Relaxed crystal structures

GdPt3 (Pm-3m), relaxed in PBE:
{"group": "Pm-3m", "cell": {"a": 4.145}, "sites": [["Gd", "1a", 0, 0, 0], ["Pt", "3c", 0, 0.5, 0.5]]}

GdPt5 (P6/mmm), relaxed in PBE:
{"group": "P6/mmm", "cell": {"a": 5.372, "c": 4.452}, "sites": [["Gd", "1a", 0, 0, 0], ["Pt", "2c", "1/3", "2/3", 0], ["Pt", "3g", 0.5, 0, 0.5]]}

GdPt2 (Fd-3m), relaxed in PBE:
{"group": "Fd-3m", "origin": 2, "cell": {"a": 7.726}, "sites": [["Gd", "8a", 0.125, 0.125, 0.125], ["Pt", "16d", 0.5, 0.5, 0.5]]}

GdPt5 (F-43m), relaxed in PBE:
{"group": "F-43m", "cell": {"a": 7.542}, "sites": [["Gd", "4a", 0, 0, 0], ["Pt", "4c", 0.25, 0.25, 0.25], ["Pt", "16e", 0.6243, 0.6243, 0.6243]]}

GdPt8 (I4/mmm), relaxed in PBE:
{"group": "I4/mmm", "cell": {"a": 8.596, "c": 4.048}, "sites": [["Gd", "2a", 0, 0, 0], ["Pt", "8h", 0.3302, 0.3302, 0], ["Pt", "8i", 0.3354, 0, 0]]}

Gd2Pt17 (R-3m), relaxed in PBE:
{"group": "R-3m", "cell": {"a": 9.281, "c": 13.391}, "sites": [["Gd", "6c", 0, 0, 0.3362], ["Pt", "6c", 0, 0, 0.1087], ["Pt", "9d", 0.5, 0, 0.5], ["Pt", "18f", 0.3124, 0, 0], ["Pt", "18h", 0.4971, 0.5029, 0.1576]]}

GdPt9 (Cmmm), relaxed in PBE:
{"group": "Cmmm", "cell": {"a": 4.028, "b": 20.396, "c": 4.027}, "sites": [["Gd", "2a", 0, 0, 0], ["Pt", "2c", 0.5, 0, 0.5], ["Pt", "4i", 0, 0.204, 0], ["Pt", "4i", 0, 0.3942, 0], ["Pt", "4j", 0, 0.104, 0.5], ["Pt", "4j", 0, 0.2996, 0.5]]}

GdPt9 (R-3m), relaxed in PBE:
{"group": "R-3m", "cell": {"a": 9.281, "c": 13.944}, "sites": [["Gd", "6c", 0, 0, 0.3736], ["Pt", "3a", 0, 0, 0], ["Pt", "6c", 0, 0, 0.1852], ["Pt", "9d", 0.5, 0, 0.5], ["Pt", "18f", 0.3119, 0, 0], ["Pt", "18h", 0.497, 0.503, 0.1583]]}

GdPt7 (Fm-3m), relaxed in PBE:
{"group": "Fm-3m", "cell": {"a": 8.113}, "sites": [["Gd", "4a", 0, 0, 0], ["Pt", "4b", 0.5, 0.5, 0.5], ["Pt", "24d", 0, 0.25, 0.25]]}

Gd2Pt17 (R-3m), relaxed in PBE:
{"group": "R-3m", "cell": {"a": 5.431, "c": 40.168}, "sites": [["Gd", "6c", 0, 0, 0.4413], ["Pt", "3a", 0, 0, 0], ["Pt", "9e", 0.5, 0, 0], ["Pt", "9d", 0.5, 0, 0.5], ["Pt", "6c", 0, 0, 0.2212], ["Pt", "6c", 0, 0, 0.1124], ["Pt", "18h", 0.5009, 0.4991, 0.3909]]}

GdPt9 (R-3m), relaxed in PBE:
{"group": "R-3m", "cell": {"a": 5.46, "c": 40.564}, "sites": [["Gd", "6c", 0, 0, 0.4298], ["Pt", "3a", 0, 0, 0], ["Pt", "3b", 0, 0, 0.5], ["Pt", "9e", 0.5, 0, 0], ["Pt", "9d", 0.5, 0, 0.5], ["Pt", "6c", 0, 0, 0.2221], ["Pt", "6c", 0, 0, 0.1116], ["Pt", "18h", 0.5012, 0.4988, 0.3903]]}
